Relaxed structures: R-3m Y2C(0001) on F-43m BN(110)

4 cells of Y2C(0001) on 5 of BN(110), with [1-210] along [001]; the film is strained by +2.1% and +0.0% in the plane and −0.4% along its normal. The learned potential PET-MAD placed the film on the substrate, for up to three pairs of terminations. DFT then relaxed up to 6 Å on each side of the interface, with the rest of the substrate held and the rest of the film rigid, and the same atoms of each slab alone.

The strained slab of R-3m Y2C(0001) alone (8 C and 16 Y atoms), relaxed in r2SCAN+rVV10:
24
Lattice="0 3.6106 0 -12.7653 0 0 0 0 22.4" pbc="T T F"
Y -12.182 0.794 6.932
Y -5.8 0.794 6.932
Y -8.991 2.6 6.932
Y -2.608 2.6 6.932
C -7.92 0.794 8.123
C -1.538 0.794 8.123
C -11.112 2.6 8.123
C -4.729 2.6 8.123
Y -10.057 0.795 9.582
Y -3.674 0.795 9.582
Y -6.866 2.6 9.582
Y -0.483 2.6 9.582
Y -7.971 0.809 12.88
Y -1.588 0.809 12.88
Y -11.162 2.614 12.88
Y -4.78 2.614 12.88
C -10.104 0.809 14.26
C -3.721 0.809 14.26
C -6.912 2.614 14.26
C -0.53 2.614 14.26
Y -12.227 0.81 15.537
Y -5.845 0.81 15.537
Y -9.036 2.615 15.537
Y -2.653 2.615 15.537
